Relaxed structures: Ca3Ag2Sn2As4

Biaxial strain was applied to Ca3Ag2Sn2As4 in the (0001) plane. Positive strain is tensile. Indices refer to the conventional cell of the ordered crystal (P-3m1). The atoms and the rest of the lattice relaxed, so that the only stress is the imposed one.

Ca3Ag2Sn2As4 (P-3m1), relaxed in rev-vdW-DF2 (Quantum ESPRESSO):
{"group": "P-3m1", "cell": {"a": 4.337, "c": 16.975}, "sites": [["Ag", "2d", "1/3", "2/3", 0.1211], ["As", "2d", "1/3", "2/3", 0.3324], ["As", "2d", "1/3", "2/3", 0.8877], ["Ca", "1a", 0, 0, 0], ["Ca", "2c", 0, 0, 0.2323], ["Sn", "2d", "1/3", "2/3", 0.5849]]}

Ca3Ag2Sn2As4 (P-3m1), -0.5% biaxial strain in the (0001) plane, relaxed in r2SCAN+rVV10 (VASP):
{"group": "P-3m1", "cell": {"a": 4.306, "c": 17.169}, "sites": [["Ag", "2d", "1/3", "2/3", 0.1189], ["As", "2d", "1/3", "2/3", 0.3335], ["As", "2d", "1/3", "2/3", 0.8865], ["Ca", "1a", 0, 0, 0], ["Ca", "2c", 0, 0, 0.2315], ["Sn", "2d", "1/3", "2/3", 0.5851]]}

Ca3Ag2Sn2As4 (P-3m1), -0.5% biaxial strain in the (0001) plane, relaxed in rev-vdW-DF2 (Quantum ESPRESSO):
{"group": "P-3m1", "cell": {"a": 4.315, "c": 17.04}, "sites": [["Ag", "2d", "1/3", "2/3", 0.1212], ["As", "2d", "1/3", "2/3", 0.3327], ["As", "2d", "1/3", "2/3", 0.8879], ["Ca", "1a", 0, 0, 0], ["Ca", "2c", 0, 0, 0.2324], ["Sn", "2d", "1/3", "2/3", 0.5846]]}

Ca3Ag2Sn2As4 (P-3m1), +0.5% biaxial strain in the (0001) plane, relaxed in r2SCAN+rVV10 (VASP):
{"group": "P-3m1", "cell": {"a": 4.35, "c": 17.055}, "sites": [["Ag", "2d", "1/3", "2/3", 0.1189], ["As", "2d", "1/3", "2/3", 0.333], ["As", "2d", "1/3", "2/3", 0.8865], ["Ca", "1a", 0, 0, 0], ["Ca", "2c", 0, 0, 0.2312], ["Sn", "2d", "1/3", "2/3", 0.5857]]}

Ca3Ag2Sn2As4 (P-3m1), +0.5% biaxial strain in the (0001) plane, relaxed in rev-vdW-DF2 (Quantum ESPRESSO):
{"group": "P-3m1", "cell": {"a": 4.358, "c": 16.915}, "sites": [["Ag", "2d", "1/3", "2/3", 0.121], ["As", "2d", "1/3", "2/3", 0.3321], ["As", "2d", "1/3", "2/3", 0.8876], ["Ca", "1a", 0, 0, 0], ["Ca", "2c", 0, 0, 0.2322], ["Sn", "2d", "1/3", "2/3", 0.5851]]}

Ca3Ag2Sn2As4 (P-3m1), +1% biaxial strain in the (0001) plane, relaxed in r2SCAN+rVV10 (VASP):
{"group": "P-3m1", "cell": {"a": 4.371, "c": 16.995}, "sites": [["Ag", "2d", "1/3", "2/3", 0.1189], ["As", "2d", "1/3", "2/3", 0.3327], ["As", "2d", "1/3", "2/3", 0.8866], ["Ca", "1a", 0, 0, 0], ["Ca", "2c", 0, 0, 0.2311], ["Sn", "2d", "1/3", "2/3", 0.586]]}

Ca3Ag2Sn2As4 (P-3m1), +1% biaxial strain in the (0001) plane, relaxed in rev-vdW-DF2 (Quantum ESPRESSO):
{"group": "P-3m1", "cell": {"a": 4.38, "c": 16.85}, "sites": [["Ag", "2d", "1/3", "2/3", 0.1211], ["As", "2d", "1/3", "2/3", 0.3318], ["As", "2d", "1/3", "2/3", 0.8876], ["Ca", "1a", 0, 0, 0], ["Ca", "2c", 0, 0, 0.2321], ["Sn", "2d", "1/3", "2/3", 0.5854]]}

Ca3Ag2Sn2As4 (P-3m1), +1% biaxial strain in the (0001) plane, other dimensions held, relaxed in r2SCAN+rVV10 (VASP):
{"group": "P-3m1", "cell": {"a": 4.371, "c": 17.111}, "sites": [["Ag", "2d", "1/3", "2/3", 0.1185], ["As", "2d", "1/3", "2/3", 0.3321], ["As", "2d", "1/3", "2/3", 0.8866], ["Ca", "1a", 0, 0, 0], ["Ca", "2c", 0, 0, 0.2306], ["Sn", "2d", "1/3", "2/3", 0.587]]}

Ca3Ag2Sn2As4 (P-3m1), +1% biaxial strain in the (0001) plane, other dimensions held, relaxed in rev-vdW-DF2 (Quantum ESPRESSO):
{"group": "P-3m1", "cell": {"a": 4.38, "c": 16.977}, "sites": [["Ag", "2d", "1/3", "2/3", 0.1205], ["As", "2d", "1/3", "2/3", 0.3313], ["As", "2d", "1/3", "2/3", 0.8876], ["Ca", "1a", 0, 0, 0], ["Ca", "2c", 0, 0, 0.2315], ["Sn", "2d", "1/3", "2/3", 0.5864]]}
